Relaxed point defects in ScHf3N (Pmn21)

Each is one defect in a periodic cell, named by the atoms that it adds and removes. Nearby atoms may have rearranged, and its site needn't be the most stable one. Unless it was free, the lattice is the bulk crystal's, which may come from another functional.

One Sc vacancy (Hf36N12Sc11, net moment 1.1 μB), relaxed in r2SCAN:
59
Lattice="6.445 5.637 -5.1388 -6.445 5.637 -5.1388 0 0 15.4163" pbc="T T T"
Hf 0 10.335 -7.672
N 0 8.508 -6.41
Hf -3.203 6.55 -5.152
Hf 3.203 6.55 -5.152
Sc 0 6.618 -5.168
Hf -1.64 9.266 -5.095
Hf 1.64 9.266 -5.095
N -3.285 8.344 -3.863
N 3.285 8.344 -3.863
Sc -3.208 4.65 -2.564
Sc 3.208 4.65 -2.564
Hf 0 4.731 -2.628
Hf 0 10.304 -2.588
Hf -1.61 7.618 -2.533
Hf 1.61 7.618 -2.533
N 0 2.972 -1.34
N 0 8.508 -1.279
Hf -3.211 6.587 -0.001
Sc 0 6.608 -0.016
Hf 3.211 6.587 -0.001
Hf -1.571 3.639 0.055
Hf 1.571 3.639 0.055
Hf -1.61 9.296 0.05
Hf 1.61 9.296 0.05
N -3.214 8.394 1.301
N 3.214 8.394 1.301
Sc -3.207 4.641 2.545
Sc 3.207 4.641 2.545
Hf -1.573 1.972 2.648
Hf 1.573 1.972 2.648
Hf 0 4.704 2.57
Hf -1.597 7.655 2.634
Hf 1.597 7.655 2.634
Hf 0 10.359 2.56
N 0 2.9 3.882
N 0 8.615 3.906
Sc 0 0.972 5.124
Hf -3.212 6.598 5.135
Hf 3.212 6.598 5.135
Sc 0 6.662 5.137
Hf -1.628 3.646 5.189
Hf 1.628 3.646 5.189
Hf -1.665 9.306 5.198
Hf 1.665 9.306 5.198
N -3.233 8.396 6.451
N 3.233 8.396 6.451
Sc -3.204 4.662 7.692
Hf 0 4.675 7.699
Sc 3.204 4.662 7.692
Hf -1.603 1.972 7.753
Hf 1.603 1.972 7.753
Hf -1.614 7.628 7.757
Hf 1.614 7.628 7.757
N 0 2.867 8.999
Sc 0 0.974 10.291
Hf -1.613 3.649 10.327
Hf 1.613 3.649 10.327
Hf -1.572 1.981 12.902
Hf 1.572 1.981 12.902

One Hf vacancy (Hf35N12Sc12), relaxed in r2SCAN:
59
Lattice="6.445 5.637 -5.1388 -6.445 5.637 -5.1388 0 0 15.4163" pbc="T T T"
Hf 0 10.323 -7.711
N 0 8.513 -6.398
Hf -3.233 6.61 -5.109
Sc 0 6.633 -5.112
Hf 3.233 6.61 -5.109
Hf -1.625 9.292 -5.083
Hf 1.625 9.292 -5.083
Sc -3.228 4.665 -2.581
Hf 0 4.676 -2.553
Sc 3.228 4.665 -2.581
Hf 0 10.317 -2.552
Hf -1.641 7.657 -2.524
Hf 1.641 7.657 -2.524
N 0 2.829 -1.284
N 0 8.509 -1.272
Sc 0 0.957 -0.007
Hf -1.604 3.638 -0.018
Hf 1.604 3.638 -0.018
Hf -3.229 6.603 -0.005
Sc 0 6.607 -0.037
Hf 3.229 6.603 -0.005
Hf -1.626 9.281 0.044
Hf 1.626 9.281 0.044
N -3.137 2.834 1.336
N 3.137 2.834 1.336
N -3.243 8.414 1.293
N 3.243 8.414 1.293
Hf -1.544 1.969 2.632
Hf 1.544 1.969 2.632
Sc -3.229 4.719 2.571
Sc 3.229 4.719 2.571
Hf -1.671 7.629 2.599
Hf 1.671 7.629 2.599
Hf 0 10.26 2.56
N 0 8.397 3.838
N 0 2.8 3.945
Hf -3.249 6.595 5.141
Sc 0 6.555 5.123
Hf 3.249 6.595 5.141
Sc 0 0.912 5.181
Hf -1.586 3.646 5.193
Hf 1.586 3.646 5.193
Hf -1.608 9.26 5.166
Hf 1.608 9.26 5.166
N -3.212 8.402 6.434
N 3.212 8.402 6.434
Sc -3.227 4.665 7.709
Hf 0 4.691 7.674
Sc 3.227 4.665 7.709
Hf -1.592 1.995 7.756
Hf 1.592 1.995 7.756
Hf -1.594 7.615 7.752
Hf 1.594 7.615 7.752
N 0 2.897 9.019
Sc 0 0.982 10.273
Hf -1.621 3.661 10.329
Hf 1.621 3.661 10.329
Hf -1.618 1.979 12.889
Hf 1.618 1.979 12.889

One N vacancy (Hf36N11Sc12), relaxed in r2SCAN:
59
Lattice="6.445 5.637 -5.1388 -6.445 5.637 -5.1388 0 0 15.4163" pbc="T T T"
Hf 0 10.33 -7.685
N 0 8.505 -6.412
Hf -3.223 6.596 -5.136
Sc 0 6.61 -5.147
Hf 3.223 6.596 -5.136
Hf -1.615 9.285 -5.092
Hf 1.615 9.285 -5.092
N -3.217 8.405 -3.837
N 3.217 8.405 -3.837
Sc -3.216 4.657 -2.579
Hf 0 4.677 -2.575
Sc 3.216 4.657 -2.579
Hf 0 10.312 -2.56
Hf -1.601 7.61 -2.519
Hf 1.601 7.61 -2.519
N 0 2.878 -1.269
N 0 8.504 -1.264
Sc 0 0.987 0.008
Hf -1.622 3.657 0.049
Hf 1.622 3.657 0.049
Hf -3.246 6.601 -0.005
Sc 0 6.609 0.004
Hf 3.246 6.601 -0.005
Hf -1.619 9.293 0.049
Hf 1.619 9.293 0.049
N -3.227 8.399 1.295
N 3.227 8.399 1.295
Hf -1.634 1.952 2.605
Hf 1.634 1.952 2.605
Sc -3.213 4.653 2.564
Hf 0 4.669 2.576
Sc 3.213 4.653 2.564
Hf -1.606 7.62 2.62
Hf 1.606 7.62 2.62
Hf 0 10.318 2.575
N 0 8.506 3.87
Hf -3.237 6.596 5.138
Sc 0 6.597 5.108
Hf 3.237 6.596 5.138
Sc 0 0.94 5.161
Hf -1.641 3.712 5.181
Hf 1.641 3.712 5.181
Hf -1.615 9.293 5.19
Hf 1.615 9.293 5.19
N -3.217 8.4 6.438
N 3.217 8.4 6.438
Hf -1.603 1.987 7.744
Hf 1.603 1.987 7.744
Sc -3.228 4.658 7.7
Hf 0 4.684 7.688
Sc 3.228 4.658 7.7
Hf -1.599 7.611 7.749
Hf 1.599 7.611 7.749
N 0 2.882 9.005
Sc 0 0.986 10.267
Hf -1.618 3.653 10.323
Hf 1.618 3.653 10.323
Hf -1.603 1.986 12.893
Hf 1.603 1.986 12.893
